Relaxed structures from a DFT study of As on N's site at the I1 stacking fault on (0001) in GaN (P63mc)

They can include metastable forms and reference structures, such as a clean host or a free molecule. Learned potentials proposed many of the starting structures, and made any amorphous part.

A guest at one site (AsGa108N107), relaxed in r2SCAN:
216
Lattice="9.551 -5.5143 0 0 11.0286 0 -1.5918 0.9191 23.3344" pbc="T T T"
N 4.775 -2.757 1.937
As 1.592 2.757 1.921
N 7.959 2.757 1.937
N 7.87 -2.77 1.95
N 3.239 -0.071 1.95
N 6.387 -0.012 1.953
N 4.865 2.745 1.95
N 6.347 5.503 1.953
N -0.034 5.598 1.95
N 3.217 5.598 1.95
N 1.592 8.295 1.953
N -0.056 10.957 1.95
Ga 4.821 -0.958 2.598
Ga 1.592 -0.897 2.596
Ga 7.978 -0.93 2.596
Ga 6.423 1.818 2.598
Ga 4.756 4.584 2.596
Ga 7.913 4.557 2.598
Ga 6.311 7.332 2.598
Ga -0.011 7.411 2.598
Ga 3.194 7.411 2.598
Ga 9.313 -3.813 2.698
Ga 3.421 1.701 2.698
Ga 1.592 4.87 2.698
N 1.592 -0.911 4.556
N 4.786 -0.927 4.556
N 7.966 -0.923 4.556
N -0.049 1.81 4.625
N 3.232 1.81 4.625
N 6.379 1.833 4.556
N 4.769 4.591 4.556
N 7.949 4.588 4.556
N 1.592 4.651 4.625
N 6.355 7.347 4.556
N -0.002 7.365 4.556
N 3.185 7.365 4.556
Ga 4.775 -2.757 5.206
Ga 7.932 -2.751 5.226
Ga 3.192 -0.026 5.226
Ga 6.372 -0.003 5.197
Ga 1.592 2.757 5.153
Ga 4.802 2.763 5.226
Ga 7.959 2.757 5.206
Ga -0.019 5.534 5.226
Ga 3.202 5.534 5.226
Ga 6.363 5.512 5.197
Ga 1.592 8.277 5.197
Ga -0.008 11.003 5.226
N 6.366 0.001 7.149
N 1.591 2.757 7.124
N 6.368 5.515 7.149
N 1.592 8.27 7.149
N 4.775 -2.757 7.155
N 7.949 -2.752 7.168
N 3.184 -0.011 7.168
N 4.785 2.763 7.168
N 7.959 2.757 7.155
N -0.01 5.52 7.168
N 3.193 5.52 7.168
N -0.001 11.017 7.168
Ga 4.78 -0.921 7.796
Ga 7.953 -0.916 7.801
Ga 0.002 1.84 7.777
Ga 3.181 1.84 7.776
Ga 6.371 1.835 7.796
Ga 1.592 4.593 7.777
Ga 4.781 4.599 7.801
Ga 7.955 4.593 7.796
Ga 6.363 7.35 7.797
Ga 0 7.357 7.797
Ga 3.183 7.357 7.796
Ga 1.592 10.103 7.801
N 4.778 -0.919 9.744
N 7.958 -0.918 9.747
N 0.001 1.839 9.731
N 3.182 1.839 9.731
N 6.369 1.836 9.744
N 1.592 4.594 9.731
N 4.777 4.596 9.746
N 7.957 4.595 9.744
N 0.001 7.355 9.744
N 3.183 7.355 9.744
N 6.366 7.351 9.744
N 1.591 10.108 9.746
Ga 4.775 -2.757 10.378
Ga 7.961 -2.759 10.372
Ga -0.001 0.002 10.372
Ga 3.184 0.002 10.371
Ga 6.368 0 10.381
Ga 1.591 2.757 10.368
Ga 4.774 2.756 10.371
Ga 7.959 2.757 10.378
Ga 0.002 5.514 10.372
Ga 3.181 5.514 10.372
Ga 6.367 5.514 10.38
Ga 1.592 8.272 10.38
N 4.775 -2.757 12.326
N 7.96 -2.758 12.324
N -0.001 0.001 12.323
N 3.184 0.001 12.322
N 6.368 0 12.329
N 1.591 2.757 12.321
N 4.775 2.757 12.322
N 7.959 2.757 12.326
N 0.001 5.514 12.324
N 3.182 5.514 12.323
N 6.367 5.514 12.328
N 1.592 8.272 12.328
Ga 7.959 -4.595 12.964
Ga 3.184 -1.837 12.962
Ga 6.368 -1.839 12.964
Ga 1.592 0.92 12.961
Ga 4.774 0.92 12.962
Ga 7.961 0.919 12.964
Ga 0 3.676 12.962
Ga 3.183 3.676 12.961
Ga 6.366 3.675 12.962
Ga 1.591 6.433 12.964
Ga 4.774 6.433 12.962
Ga -0.001 9.191 12.962
N 3.184 -1.838 14.91
N 6.367 -1.839 14.912
N 1.593 0.919 14.91
N 4.774 0.919 14.908
N 7.96 0.92 14.912
N 0 3.676 14.912
N 3.184 3.675 14.91
N 6.367 3.676 14.91
N 1.591 6.434 14.912
N 4.775 6.434 14.908
N 7.958 6.433 14.912
N 0 9.19 14.908
Ga 7.959 -2.758 15.548
Ga 3.186 -0.001 15.546
Ga 6.365 0.001 15.542
Ga 1.593 2.756 15.547
Ga 4.777 2.756 15.546
Ga 7.959 2.76 15.546
Ga 0 5.515 15.548
Ga 3.185 5.515 15.543
Ga 6.365 5.513 15.546
Ga 1.591 8.274 15.546
Ga 4.773 8.27 15.546
Ga 0 11.027 15.542
N 7.956 -2.759 17.498
N 3.188 -0.003 17.494
N 6.363 0.002 17.488
N 1.595 2.755 17.497
N 4.78 2.754 17.494
N 7.959 2.763 17.494
N 0 5.518 17.498
N 3.187 5.516 17.488
N 6.362 5.512 17.494
N 1.592 8.277 17.494
N 4.77 8.268 17.494
N 0 11.024 17.488
Ga 3.183 -1.838 18.138
Ga 6.358 -1.834 18.121
Ga 1.592 0.909 18.122
Ga 4.775 0.919 18.138
Ga 7.95 0.925 18.121
Ga 0 3.676 18.127
Ga 3.193 3.681 18.122
Ga 6.367 3.676 18.138
Ga 1.6 6.439 18.121
Ga 4.775 6.433 18.138
Ga 7.958 6.423 18.121
Ga 0 9.191 18.138
N 3.183 -1.838 20.089
N 6.348 -1.83 20.066
N 1.594 0.898 20.066
N 4.776 0.919 20.09
N 7.942 0.931 20.066
N 0 3.676 20.083
N 3.203 3.685 20.066
N 6.367 3.676 20.089
N 1.609 6.446 20.066
N 4.774 6.433 20.09
N 7.957 6.412 20.066
N 0 9.191 20.09
Ga 7.926 -2.776 20.66
Ga 0 0.002 20.73
Ga 3.187 -0.003 20.73
Ga 6.369 -0.001 20.73
Ga 1.625 2.738 20.66
Ga 4.78 2.755 20.73
Ga 7.958 2.762 20.73
Ga 3.182 5.513 20.73
Ga 6.363 5.511 20.73
Ga 0 5.552 20.66
Ga 1.592 8.276 20.73
Ga 4.771 8.269 20.73
N 7.91 -2.785 22.59
N 1.641 2.729 22.59
N 0 5.571 22.591
N 0 0.013 22.69
N 3.193 -0.002 22.682
N 6.379 -0.007 22.69
N 4.782 2.75 22.682
N 7.962 2.766 22.682
N 3.172 5.508 22.69
N 6.358 5.512 22.682
N 1.589 8.28 22.682
N 4.769 8.265 22.682
Ga 0 3.676 22.993
Ga 6.366 -1.85 23.324
Ga 3.183 -1.838 23.32
Ga 1.603 0.924 23.324
Ga 4.784 0.914 23.329
Ga 3.185 3.664 23.324
Ga 6.367 3.676 23.32
Ga -1.582 6.44 23.324
Ga 1.582 6.44 23.324
Ga 4.766 6.428 23.329
Ga 7.948 6.438 23.324
Ga 0 9.201 23.329

A guest at one site (AsGa108N107), relaxed in r2SCAN:
216
Lattice="9.551 -5.5143 0 0 11.0286 0 -1.5918 0.9191 23.3344" pbc="T T T"
Ga 7.903 -2.737 0.005
Ga 0.019 0.011 0.003
Ga 6.348 0.011 0.003
Ga 9.505 0.039 0.005
Ga 8.015 2.777 0.005
Ga 3.183 5.493 0.003
Ga 6.413 5.553 0.005
Ga 1.581 8.213 0.005
Ga 4.786 8.213 0.005
Ga 3.183 -0.274 0.105
Ga 1.354 2.894 0.105
Ga 5.013 2.895 0.105
N 7.947 -2.752 1.963
N 3.183 -0.055 2.032
N 0.006 0.004 1.963
N 6.36 0.004 1.963
N 1.543 2.785 2.032
N 4.823 2.785 2.032
N 7.971 2.762 1.963
N -0.011 5.522 1.963
N 3.183 5.507 1.963
N 6.377 5.522 1.963
N 1.59 8.259 1.963
N 4.777 8.259 1.963
Ga 6.367 -3.676 2.613
Ga 4.793 -0.939 2.633
Ga 7.955 -0.916 2.604
Ga -0.027 1.832 2.633
Ga 3.183 1.838 2.561
Ga 6.394 1.832 2.633
Ga 1.583 4.621 2.633
Ga 4.783 4.621 2.633
Ga 7.963 4.598 2.604
Ga 3.183 7.348 2.604
Ga 0 7.353 2.613
Ga 1.573 10.09 2.633
N 3.183 1.838 4.531
N 6.367 -3.676 4.562
N 4.785 -0.925 4.575
N 7.96 -0.92 4.557
N -0.01 1.833 4.575
N 6.377 1.833 4.575
N 1.591 4.607 4.575
N 4.776 4.607 4.575
N 7.958 4.595 4.557
N 0 7.352 4.562
N 3.183 7.354 4.557
N 1.582 10.104 4.575
Ga 7.955 -2.754 5.204
Ga 3.183 0.003 5.184
Ga 6.373 -0.003 5.208
Ga 1.594 2.756 5.184
Ga 4.773 2.756 5.184
Ga 7.963 2.76 5.204
Ga -0.005 5.516 5.204
Ga 3.183 5.521 5.208
Ga 6.371 5.516 5.204
Ga 1.592 8.267 5.204
Ga 4.775 8.267 5.204
Ga -0.006 11.026 5.208
N 3.183 0.001 7.138
N 1.592 2.757 7.138
N 4.774 2.757 7.138
N 7.957 -2.755 7.151
N 6.368 -0.001 7.153
N 7.961 2.759 7.15
N -0.003 5.515 7.151
N 3.183 5.516 7.153
N 6.369 5.515 7.151
N 1.592 8.269 7.151
N 4.774 8.269 7.15
N -0.002 11.028 7.153
Ga 6.367 -3.676 7.787
Ga 1.594 -0.918 7.78
Ga 4.773 -0.918 7.78
Ga 7.959 -0.919 7.789
Ga 0.001 1.84 7.781
Ga 3.183 1.838 7.778
Ga 6.365 1.84 7.78
Ga 1.591 4.593 7.781
Ga 4.776 4.593 7.78
Ga 7.959 4.596 7.789
Ga 0 7.352 7.787
Ga 3.183 7.352 7.789
N 6.367 -3.676 9.734
N 1.592 -0.918 9.729
N 4.774 -0.919 9.729
N 7.959 -0.919 9.735
N 0 1.839 9.731
N 3.183 1.838 9.729
N 6.366 1.839 9.729
N 1.591 4.594 9.731
N 4.775 4.594 9.729
N 7.959 4.595 9.735
N 0 7.352 9.734
N 3.184 7.352 9.735
Ga 4.775 -2.756 10.366
Ga 7.959 -2.757 10.367
Ga 0.001 0 10.365
Ga 3.183 0 10.364
Ga 6.366 0.001 10.362
Ga 1.592 2.757 10.366
Ga 4.775 2.757 10.364
Ga 7.958 2.757 10.366
Ga 0 5.514 10.367
Ga 3.184 5.513 10.365
Ga 6.366 5.514 10.365
Ga 1.591 8.273 10.365
N 4.775 -2.756 12.315
N 7.958 -2.757 12.317
N 0 -0.001 12.316
N 3.183 -0.001 12.315
N 6.367 0 12.312
N 1.592 2.757 12.318
N 4.776 2.758 12.315
N 7.958 2.757 12.315
N -0.001 5.515 12.317
N 3.185 5.515 12.316
N 6.366 5.514 12.313
N 1.591 8.273 12.313
Ga 4.777 0.918 12.95
Ga 6.365 -1.836 12.954
Ga 1.592 0.918 12.955
Ga 7.956 0.92 12.954
Ga -0.001 3.677 12.955
Ga 3.184 3.677 12.955
Ga 6.369 3.678 12.954
Ga 1.592 6.436 12.95
Ga 4.777 6.435 12.954
Ga 7.957 6.432 12.95
Ga 0 9.188 12.954
Ga 3.183 9.188 12.954
N 6.362 -1.835 14.902
N 1.592 0.916 14.905
N 4.779 0.917 14.896
N 7.954 0.922 14.902
N -0.003 3.678 14.906
N 3.186 3.678 14.905
N 6.372 3.679 14.902
N 1.592 6.438 14.896
N 4.78 6.436 14.902
N 7.955 6.431 14.896
N 0 9.185 14.902
N 3.183 9.185 14.902
Ga 4.775 -2.757 15.546
Ga 7.949 -2.762 15.529
Ga 3.192 -0.006 15.529
Ga 6.367 0 15.546
Ga 1.592 2.757 15.534
Ga 4.785 2.753 15.529
Ga 7.959 2.757 15.546
Ga -0.001 5.525 15.529
Ga 3.184 5.525 15.529
Ga 6.367 5.514 15.546
Ga 1.591 8.272 15.546
Ga -0.009 11.023 15.529
N 4.775 -2.757 17.496
N 7.94 -2.766 17.473
N 3.2 -0.012 17.473
N 6.366 0.001 17.497
N 4.794 2.749 17.473
N 1.592 2.757 17.49
N 7.959 2.757 17.496
N -0.003 5.535 17.473
N 3.186 5.535 17.473
N 6.368 5.515 17.497
N 1.591 8.271 17.497
N -0.017 11.016 17.473
Ga 7.96 -4.594 18.138
Ga 6.363 -1.836 18.137
Ga 1.591 0.881 18.067
Ga 4.774 0.92 18.138
Ga 7.955 0.922 18.137
Ga -0.033 3.695 18.067
Ga 3.216 3.695 18.067
Ga 6.371 3.678 18.137
Ga 1.591 6.432 18.138
Ga 4.779 6.436 18.137
Ga -0.001 9.186 18.137
Ga 3.184 9.186 18.137
N 1.591 0.863 19.998
N -0.049 3.704 19.997
N 3.232 3.705 19.997
N 7.97 -4.589 20.097
N 6.36 -1.831 20.089
N 4.764 0.926 20.097
N 7.95 0.921 20.089
N 6.374 3.683 20.089
N 1.591 6.42 20.097
N 4.784 6.436 20.089
N 0.002 9.181 20.089
N 3.181 9.181 20.089
Ga 1.591 2.757 20.4
Ga 4.775 -2.757 20.727
Ga 7.958 -2.745 20.731
Ga 3.173 -0.007 20.731
Ga 6.358 0.005 20.737
Ga 4.776 2.769 20.731
Ga 7.959 2.757 20.727
Ga -0.011 5.509 20.731
Ga 3.194 5.509 20.731
Ga 6.376 5.52 20.737
Ga 1.591 8.261 20.737
Ga 0.01 11.022 20.731
N 4.775 -2.757 22.679
N 7.869 -2.745 22.692
N 3.217 -0.083 22.692
N 6.347 0.012 22.695
As 1.592 2.757 22.663
N 4.865 2.77 22.692
N 7.959 2.757 22.679
N 6.387 5.526 22.695
N -0.056 5.586 22.692
N 3.239 5.586 22.692
N 1.592 8.248 22.695
N -0.034 10.945 22.692
